Relaxed surfaces of LaMgGa (P-62m)

Miller indices refer to the conventional cell with roughly a = 7.5 Å, c = 4.5 Å. A slab's termination, or an adsorbate's site, needn't be the most stable one. Unless it was free, the lattice is the bulk crystal's, which may come from another functional.

A (11-21) slab (9 Ga, 9 La and 9 Mg atoms), relaxed in RPBE with the first 9 atoms held:
27
Lattice="8.9942 0 0 -0.8461 8.9543 0 0 0 23.1093" pbc="T T F"
Ga 6.931 4.322 10.789
Ga 3.651 7.307 10.789
La 5.207 1.544 11.018
La 1.048 5.329 11.018
Mg 8.624 1.985 11.507
Mg 1.165 8.772 11.507
La 6.762 7.431 11.814
Ga 2.434 2.675 12.273
Mg 4.445 4.884 12.321
Ga 4.624 1.622 7.983
Ga 1.18 4.756 7.983
La 7.682 2.672 8.105
La 1.938 7.899 8.105
Mg 7.714 6.169 8.53
Mg 5.416 8.26 8.53
La 4.334 4.763 8.746
Mg 2.013 2.212 9.203
Ga 0.027 0.029 9.328
Ga 6.981 1.049 13.834
Ga 0.388 7.049 13.834
La 7.647 4.233 13.977
La 3.495 8.011 13.977
Mg 4.597 2.64 14.496
Mg 2.196 4.825 14.496
La 1.02 1.121 14.642
Ga 4.92 5.407 15.042
Mg 6.796 7.468 15.154

A (11-21) slab (9 Ga, 9 La and 9 Mg atoms), relaxed in RPBE with the first 16 atoms held:
27
Lattice="8.9942 0 0 -0.8461 8.9543 0 0 0 23.1093" pbc="T T F"
Ga 4.624 1.622 6.733
Ga 1.18 4.756 6.733
La 7.682 2.672 6.855
La 1.938 7.899 6.855
Mg 7.714 6.169 7.28
Mg 5.416 8.26 7.28
La 4.334 4.763 7.496
Mg 2.013 2.212 7.953
Ga 0.027 0.029 8.078
Ga 6.931 4.322 9.539
Ga 3.651 7.307 9.539
La 5.207 1.544 9.768
La 1.048 5.329 9.768
Mg 8.624 1.985 10.257
Mg 1.165 8.772 10.257
La 6.762 7.431 10.564
Mg 4.463 4.905 10.987
Ga 2.424 2.664 11.082
Ga 6.982 1.05 12.581
Ga 0.389 7.05 12.581
La 7.655 4.233 12.721
La 3.494 8.019 12.721
Mg 4.605 2.656 13.222
Mg 2.211 4.835 13.222
La 1.008 1.108 13.41
Ga 4.923 5.41 13.743
Mg 6.795 7.468 13.9

A (11-21) slab with N added as an adsorbate (9 Ga, 9 La, 9 Mg and 1 N atoms), relaxed in RPBE with the first 14 atoms held:
28
Lattice="8.9942 0 0 -0.8461 8.9543 0 0 0 23.1093" pbc="T T F"
Mg 6.796 7.468 6.706
Ga 4.92 5.407 6.818
La 1.02 1.121 7.218
Mg 4.597 2.64 7.363
Mg 2.196 4.825 7.363
La 7.647 4.233 7.882
La 3.495 8.011 7.882
Ga 6.981 1.049 8.026
Ga 0.388 7.049 8.026
Mg 4.445 4.884 9.539
Ga 2.434 2.675 9.586
La 6.762 7.431 10.045
Mg 8.624 1.985 10.352
Mg 1.165 8.772 10.352
La 5.173 1.581 10.748
La 1.123 5.343 10.858
Ga 3.732 7.426 10.942
Ga 6.985 4.295 11.089
Ga 8.125 8.916 12.513
Mg 1.94 2.101 12.666
La 4.269 4.736 13.064
N 2.216 5.756 13.079
Mg 7.585 6.119 13.34
Mg 5.357 8.232 13.269
La 7.617 2.546 13.726
Ga 4.564 1.547 13.818
La 1.829 7.816 13.839
Ga 0.937 4.492 14.011

A (11-21) slab with N added as an adsorbate (9 Ga, 9 La, 9 Mg and 1 N atoms), relaxed in RPBE with the first 16 atoms held:
28
Lattice="8.9942 0 0 -0.8461 8.9543 0 0 0 23.1093" pbc="T T F"
Ga 4.624 1.622 6.733
Ga 1.18 4.756 6.733
La 7.682 2.672 6.855
La 1.938 7.899 6.855
Mg 7.714 6.169 7.28
Mg 5.416 8.26 7.28
La 4.334 4.763 7.496
Mg 2.013 2.212 7.953
Ga 0.027 0.029 8.078
Ga 6.931 4.322 9.539
Ga 3.651 7.307 9.539
La 5.207 1.544 9.768
La 1.048 5.329 9.768
Mg 8.624 1.985 10.257
Mg 1.165 8.772 10.257
La 6.762 7.431 10.564
Ga 2.452 2.644 10.952
Mg 4.405 4.898 11.021
Ga 6.887 0.964 12.503
Ga 0.319 7.012 12.488
La 3.416 7.951 12.712
La 7.671 4.201 13.03
Mg 4.552 2.618 13.136
Mg 1.968 4.717 13.401
La 1.013 1.378 13.654
Ga 4.723 5.382 13.833
Mg 6.672 7.484 13.904
N 0.492 3.391 14.024

A (11-21) slab (9 Ga, 9 La and 9 Mg atoms), relaxed in RPBE with the first 14 atoms held:
27
Lattice="8.9942 0 0 -0.8461 8.9543 0 0 0 23.1093" pbc="T T F"
Mg 6.796 7.468 6.706
Ga 4.92 5.407 6.818
La 1.02 1.121 7.218
Mg 4.597 2.64 7.363
Mg 2.196 4.825 7.363
La 7.647 4.233 7.882
La 3.495 8.011 7.882
Ga 6.981 1.049 8.026
Ga 0.388 7.049 8.026
Mg 4.445 4.884 9.539
Ga 2.434 2.675 9.586
La 6.762 7.431 10.045
Mg 8.624 1.985 10.352
Mg 1.165 8.772 10.352
La 5.186 1.549 10.732
La 1.049 5.317 10.731
Ga 6.901 4.309 11.085
Ga 3.635 7.284 11.084
Ga 0.019 0.026 12.514
Mg 2.006 2.213 12.6
La 4.314 4.756 13.084
Mg 7.697 6.156 13.297
Mg 5.394 8.252 13.289
La 7.666 2.653 13.738
La 1.91 7.89 13.738
Ga 4.603 1.602 13.804
Ga 1.147 4.738 13.797
